Relaxed structures from a DFT study of AlF2 adsorbed on Ru(0001)

They can include metastable forms and reference structures, such as a clean host or a free molecule. Learned potentials proposed many of the starting structures, and made any amorphous part.

A slab (AlF2Ru64), relaxed in rev-vdW-DF2 with the first 32 atoms held:
67
Lattice="10.8425 0 0 -5.4212 9.3898 0 0 0 22.5" pbc="T T F"
Ru 0 1.565 6
Ru 2.711 1.565 6
Ru 5.421 1.565 6
Ru 8.132 1.565 6
Ru -1.355 3.912 6
Ru 1.355 3.912 6
Ru 4.066 3.912 6
Ru 6.777 3.912 6
Ru -2.711 6.26 6
Ru 0 6.26 6
Ru 2.711 6.26 6
Ru 5.421 6.26 6
Ru -4.066 8.607 6
Ru -1.355 8.607 6
Ru 1.355 8.607 6
Ru 4.066 8.607 6
Ru 1.355 0.783 8.138
Ru 4.066 0.783 8.138
Ru 6.777 0.783 8.138
Ru 9.487 0.783 8.138
Ru 0 3.13 8.138
Ru 2.711 3.13 8.138
Ru 5.421 3.13 8.138
Ru 8.132 3.13 8.138
Ru -1.355 5.477 8.138
Ru 1.355 5.477 8.138
Ru 4.066 5.477 8.138
Ru 6.777 5.477 8.138
Ru -2.711 7.825 8.138
Ru 0 7.825 8.138
Ru 2.711 7.825 8.138
Ru 5.421 7.825 8.138
Ru 0.007 1.554 10.275
Ru 2.721 1.556 10.273
Ru 5.427 1.56 10.268
Ru 8.135 1.558 10.272
Ru -1.345 3.905 10.253
Ru 1.355 3.905 10.251
Ru 4.072 3.91 10.268
Ru 6.783 3.909 10.267
Ru -2.706 6.258 10.255
Ru 0.006 6.253 10.282
Ru 2.718 6.26 10.256
Ru 5.428 6.257 10.272
Ru -4.061 8.605 10.278
Ru -1.353 8.608 10.273
Ru 1.366 8.606 10.274
Ru 4.072 8.604 10.275
Ru 1.362 0.78 12.334
Ru 4.059 0.796 12.33
Ru 6.79 0.798 12.33
Ru 9.487 0.779 12.334
Ru 0.003 3.127 12.334
Ru 2.709 3.137 12.328
Ru 5.422 3.129 12.329
Ru 8.137 3.137 12.329
Ru -1.388 5.457 12.344
Ru 1.396 5.458 12.344
Ru 4.058 5.474 12.332
Ru 6.791 5.476 12.332
Ru -2.722 7.819 12.33
Ru 2.73 7.82 12.331
Ru 5.423 7.82 12.334
Ru 0.001 7.851 12.359
Al 0.017 5.954 14.475
F 0.001 7.683 14.67
F 0.014 5.161 15.932

A slab (AlF2Ru64), relaxed in rev-vdW-DF2 with the first 32 atoms held:
67
Lattice="10.8425 0 0 -5.4212 9.3898 0 0 0 22.5" pbc="T T F"
Ru 0 1.565 6
Ru 2.711 1.565 6
Ru 5.421 1.565 6
Ru 8.132 1.565 6
Ru -1.355 3.912 6
Ru 1.355 3.912 6
Ru 4.066 3.912 6
Ru 6.777 3.912 6
Ru -2.711 6.26 6
Ru 0 6.26 6
Ru 2.711 6.26 6
Ru 5.421 6.26 6
Ru -4.066 8.607 6
Ru -1.355 8.607 6
Ru 1.355 8.607 6
Ru 4.066 8.607 6
Ru 1.355 0.783 8.138
Ru 4.066 0.783 8.138
Ru 6.777 0.783 8.138
Ru 9.487 0.783 8.138
Ru 0 3.13 8.138
Ru 2.711 3.13 8.138
Ru 5.421 3.13 8.138
Ru 8.132 3.13 8.138
Ru -1.355 5.477 8.138
Ru 1.355 5.477 8.138
Ru 4.066 5.477 8.138
Ru 6.777 5.477 8.138
Ru -2.711 7.825 8.138
Ru 0 7.825 8.138
Ru 2.711 7.825 8.138
Ru 5.421 7.825 8.138
Ru 2.714 1.57 10.244
Ru 0.01 6.25 10.246
Ru 0.002 1.56 10.278
Ru 5.428 1.562 10.274
Ru 8.147 1.566 10.272
Ru -1.351 3.907 10.276
Ru 1.362 3.907 10.271
Ru 4.075 3.907 10.272
Ru 6.784 3.909 10.268
Ru -2.702 6.256 10.268
Ru 2.717 6.26 10.272
Ru 5.429 6.258 10.271
Ru -4.06 8.604 10.269
Ru -1.347 8.604 10.265
Ru 1.362 8.605 10.272
Ru 4.075 8.604 10.269
Ru 1.365 0.778 12.33
Ru 4.04 0.789 12.341
Ru 9.509 0.78 12.33
Ru 0.004 3.128 12.332
Ru 2.72 3.125 12.331
Ru 5.414 3.142 12.333
Ru 8.146 3.148 12.331
Ru -1.351 5.482 12.331
Ru 1.358 5.484 12.33
Ru 4.07 5.479 12.33
Ru 6.78 5.473 12.332
Ru -2.7 7.829 12.338
Ru -0.002 7.792 12.341
Ru 2.72 7.808 12.333
Ru 5.422 7.827 12.333
Ru 6.804 0.796 12.355
Al -0.237 9.25 14.487
F 6.681 0.718 14.685
F -0.936 8.851 15.936

A slab (AlF2Ru64), relaxed in rev-vdW-DF2 with the first 32 atoms held:
67
Lattice="10.8425 0 0 -5.4212 9.3898 0 0 0 22.5" pbc="T T F"
Ru 0 1.565 6
Ru 2.711 1.565 6
Ru 5.421 1.565 6
Ru 8.132 1.565 6
Ru -1.355 3.912 6
Ru 1.355 3.912 6
Ru 4.066 3.912 6
Ru 6.777 3.912 6
Ru -2.711 6.26 6
Ru 0 6.26 6
Ru 2.711 6.26 6
Ru 5.421 6.26 6
Ru -4.066 8.607 6
Ru -1.355 8.607 6
Ru 1.355 8.607 6
Ru 4.066 8.607 6
Ru 1.355 0.783 8.138
Ru 4.066 0.783 8.138
Ru 6.777 0.783 8.138
Ru 9.487 0.783 8.138
Ru 0 3.13 8.138
Ru 2.711 3.13 8.138
Ru 5.421 3.13 8.138
Ru 8.132 3.13 8.138
Ru -1.355 5.477 8.138
Ru 1.355 5.477 8.138
Ru 4.066 5.477 8.138
Ru 6.777 5.477 8.138
Ru -2.711 7.825 8.138
Ru 0 7.825 8.138
Ru 2.711 7.825 8.138
Ru 5.421 7.825 8.138
Ru 0.01 1.564 10.274
Ru 2.717 1.562 10.275
Ru 5.426 1.562 10.278
Ru 8.134 1.567 10.273
Ru -1.349 3.907 10.268
Ru 1.359 3.905 10.272
Ru 4.073 3.901 10.275
Ru 6.787 3.903 10.273
Ru -2.704 6.257 10.268
Ru 0.006 6.257 10.267
Ru 2.721 6.252 10.254
Ru 5.421 6.253 10.251
Ru -4.058 8.607 10.256
Ru -1.348 8.604 10.272
Ru 1.36 8.605 10.255
Ru 4.073 8.601 10.282
Ru 1.374 0.778 12.331
Ru 4.067 0.777 12.334
Ru 6.765 0.777 12.33
Ru 0.014 3.146 12.33
Ru 2.71 3.127 12.335
Ru 5.428 3.128 12.334
Ru 8.124 3.144 12.329
Ru -1.354 5.476 12.329
Ru 1.361 5.484 12.329
Ru 4.069 5.474 12.334
Ru 6.775 5.484 12.329
Ru -2.719 7.822 12.333
Ru 0.014 7.823 12.332
Ru 2.678 7.805 12.345
Ru 5.462 7.805 12.343
Ru 9.488 0.809 12.359
Al 4.087 8.309 14.476
F 9.491 0.649 14.668
F 4.083 7.53 15.94

A slab (AlF2Ru64), relaxed in rev-vdW-DF2 with the first 32 atoms held:
67
Lattice="10.8425 0 0 -5.4212 9.3898 0 0 0 22.5" pbc="T T F"
Ru 0 1.565 6
Ru 2.711 1.565 6
Ru 5.421 1.565 6
Ru 8.132 1.565 6
Ru -1.355 3.912 6
Ru 1.355 3.912 6
Ru 4.066 3.912 6
Ru 6.777 3.912 6
Ru -2.711 6.26 6
Ru 0 6.26 6
Ru 2.711 6.26 6
Ru 5.421 6.26 6
Ru -4.066 8.607 6
Ru -1.355 8.607 6
Ru 1.355 8.607 6
Ru 4.066 8.607 6
Ru 1.355 0.783 8.138
Ru 4.066 0.783 8.138
Ru 6.777 0.783 8.138
Ru 9.487 0.783 8.138
Ru 0 3.13 8.138
Ru 2.711 3.13 8.138
Ru 5.421 3.13 8.138
Ru 8.132 3.13 8.138
Ru -1.355 5.477 8.138
Ru 1.355 5.477 8.138
Ru 4.066 5.477 8.138
Ru 6.777 5.477 8.138
Ru -2.711 7.825 8.138
Ru 0 7.825 8.138
Ru 2.711 7.825 8.138
Ru 5.421 7.825 8.138
Ru 4.076 3.916 10.245
Ru -4.064 8.597 10.245
Ru 0.006 1.562 10.274
Ru 2.715 1.563 10.265
Ru 5.428 1.563 10.269
Ru 8.136 1.56 10.268
Ru -1.358 3.914 10.27
Ru 1.361 3.909 10.274
Ru 6.788 3.908 10.278
Ru -2.701 6.252 10.278
Ru 0.006 6.258 10.268
Ru 2.714 6.254 10.273
Ru 5.429 6.255 10.267
Ru -1.35 8.602 10.269
Ru 1.359 8.605 10.269
Ru 4.072 8.607 10.273
Ru 1.365 0.75 12.34
Ru 4.063 0.784 12.338
Ru 6.779 0.783 12.332
Ru 9.483 0.766 12.334
Ru 2.742 3.137 12.341
Ru 5.416 3.126 12.329
Ru 8.116 3.126 12.33
Ru -1.36 5.493 12.33
Ru 1.368 5.49 12.334
Ru 4.065 5.473 12.33
Ru 6.781 5.475 12.333
Ru -2.71 7.832 12.329
Ru 0.001 7.823 12.332
Ru 2.708 7.826 12.33
Ru 5.425 7.828 12.331
Ru -0.023 3.142 12.356
Al 1.593 2.212 14.485
F 0.107 3.087 14.684
F 2.286 1.8 15.934
